Relaxed structures: Fm-3m Cu(100) on Fm-3m TaC(100)

8 cells of Cu(100) on 5 of TaC(100), with [010] along [01-3]; the film is strained by −1.3% and −1.3% in the plane and +1.7% along its normal. The learned potential PET-MAD placed the film on the substrate, for up to three pairs of terminations. DFT then relaxed up to 6 Å on each side of the interface, with the rest of the substrate held and the rest of the film rigid, and the same atoms of each slab alone.

The interface (C30Cu56Ta30), relaxed in r2SCAN+rVV10:
116
Lattice="3.1504 6.3008 0 -6.3008 3.1504 0 0 0 38.4" pbc="T T F"
C -6.297 3.153 7.142
C -3.147 3.153 7.142
C 0.004 3.153 7.142
C -3.147 6.303 7.142
C 0.004 6.303 7.142
Ta -1.571 1.579 7.364
Ta -4.721 4.73 7.364
Ta -1.571 4.73 7.364
Ta 1.579 4.73 7.364
Ta -1.571 7.88 7.364
C -1.575 1.576 9.422
C -4.725 4.726 9.422
C -1.575 4.726 9.422
C 1.576 4.726 9.422
C -1.574 7.876 9.422
Ta 0 0 9.501
Ta -3.15 3.15 9.501
Ta 0 3.15 9.501
Ta -3.15 6.301 9.501
Ta 0 6.301 9.501
C 0 0 11.673
Ta -1.575 1.575 11.673
C -3.15 3.15 11.673
C 0 3.15 11.673
Ta -4.726 4.726 11.673
Ta -1.575 4.726 11.673
Ta 1.575 4.726 11.673
C -3.15 6.301 11.673
C 0 6.301 11.673
Ta -1.575 7.876 11.673
C -1.575 1.576 13.89
Ta -3.154 3.152 13.903
Ta 0 3.15 13.908
C -4.727 4.726 13.891
C -1.574 4.726 13.889
C 1.575 4.724 13.89
Ta -3.148 6.3 13.904
Ta 0.001 6.304 13.904
Ta 3.149 6.297 13.903
C -1.575 7.876 13.876
Ta -1.569 1.586 16.109
C -3.151 3.154 16.113
C 0 3.151 16.141
Ta -4.736 4.731 16.111
Ta -1.566 4.72 16.11
Ta 1.569 4.715 16.111
C -3.15 6.297 16.114
C 0.004 6.301 16.113
C 3.146 6.301 16.114
Ta -1.576 7.877 16.09
Ta -3.184 3.174 18.241
Ta -3.116 6.277 18.242
Ta 0.022 6.336 18.239
Ta 3.124 6.268 18.243
Ta 0 3.149 18.29
C -1.576 7.877 18.321
C -1.6 1.59 18.429
C -4.739 4.702 18.435
C -1.559 4.749 18.424
C 1.597 4.71 18.428
Cu -1.596 7.884 20.34
Cu -0.879 5.383 20.524
Cu -4.097 7.144 20.528
Cu -2.26 2.329 20.552
Cu -5.515 4.069 20.556
Cu -3.202 4.728 20.564
Cu 1.539 6.309 20.566
Cu -0.029 3.159 20.947
Cu -3.961 3.115 22.306
Cu -2.409 6.347 22.293
Cu -0.076 7.081 22.299
Cu -3.144 8.678 22.301
Cu -0.834 1.514 22.466
Cu -1.68 3.96 22.459
Cu 0.767 4.804 22.457
Cu -4.69 5.51 22.464
Cu -2.421 2.352 24.211
Cu -0.034 3.159 24.208
Cu -5.528 3.92 24.211
Cu -3.183 4.734 24.239
Cu -0.84 5.545 24.209
Cu 1.541 6.307 24.239
Cu -3.947 7.114 24.209
Cu -1.609 7.881 24.178
Cu -0.821 1.582 26.028
Cu -3.971 3.157 26.028
Cu -1.609 3.945 26.028
Cu 0.754 4.732 26.028
Cu -4.759 5.52 26.028
Cu -2.396 6.308 26.028
Cu -0.033 7.095 26.028
Cu -3.184 8.671 26.028
Cu -2.396 2.371 27.815
Cu -0.033 3.159 27.815
Cu -5.546 3.946 27.815
Cu -3.183 4.734 27.815
Cu -0.821 5.521 27.815
Cu 1.542 6.309 27.815
Cu -3.971 7.096 27.815
Cu -1.608 7.884 27.815
Cu -0.822 1.582 29.62
Cu -3.973 3.157 29.62
Cu -1.61 3.944 29.62
Cu 0.753 4.732 29.62
Cu -4.76 5.52 29.62
Cu -2.397 6.307 29.62
Cu -0.035 7.095 29.62
Cu -3.185 8.67 29.62
Cu -2.398 2.37 31.371
Cu -0.035 3.157 31.371
Cu -5.548 3.945 31.371
Cu -3.185 4.732 31.371
Cu -0.823 5.52 31.371
Cu 1.54 6.308 31.371
Cu -3.973 7.095 31.371
Cu -1.61 7.883 31.371

The strained slab of Fm-3m Cu(100) alone (Cu56), relaxed in r2SCAN+rVV10:
56
Lattice="3.1504 6.3008 0 -6.3008 3.1504 0 0 0 24" pbc="T T F"
Cu -2.393 2.37 6.579
Cu -0.031 3.159 6.579
Cu -5.545 3.946 6.579
Cu -3.182 4.732 6.579
Cu -0.819 5.522 6.579
Cu 1.544 6.308 6.579
Cu -3.968 7.095 6.579
Cu -1.606 7.885 6.579
Cu -1.606 3.946 8.35
Cu 0.756 4.733 8.349
Cu -4.756 5.521 8.35
Cu -2.393 6.309 8.35
Cu -0.031 7.096 8.35
Cu -3.181 8.671 8.35
Cu -0.818 1.583 8.35
Cu -3.969 3.158 8.35
Cu -2.394 2.37 10.182
Cu -0.031 3.158 10.182
Cu -5.544 3.946 10.182
Cu -3.181 4.733 10.182
Cu -0.818 5.521 10.182
Cu 1.544 6.308 10.182
Cu -3.969 7.096 10.182
Cu -1.606 7.883 10.182
Cu -0.818 1.583 12.002
Cu -3.969 3.158 12.002
Cu -1.606 3.945 12.002
Cu 0.757 4.733 12.002
Cu -4.756 5.521 12.002
Cu -2.393 6.308 12.002
Cu -0.031 7.096 12.002
Cu -3.181 8.671 12.002
Cu -2.393 2.371 13.788
Cu -0.03 3.159 13.788
Cu -5.543 3.947 13.788
Cu -3.18 4.734 13.788
Cu -0.818 5.522 13.788
Cu 1.545 6.309 13.788
Cu -3.968 7.097 13.788
Cu -1.605 7.885 13.788
Cu -0.819 1.582 15.594
Cu -3.97 3.157 15.594
Cu -1.607 3.945 15.594
Cu 0.756 4.733 15.594
Cu -4.757 5.52 15.594
Cu -2.394 6.308 15.594
Cu -0.032 7.095 15.594
Cu -3.182 8.67 15.594
Cu -2.395 2.37 17.344
Cu -0.032 3.158 17.344
Cu -5.545 3.945 17.344
Cu -3.183 4.733 17.344
Cu -0.82 5.521 17.344
Cu 1.543 6.308 17.344
Cu -3.97 7.096 17.344
Cu -1.607 7.883 17.344
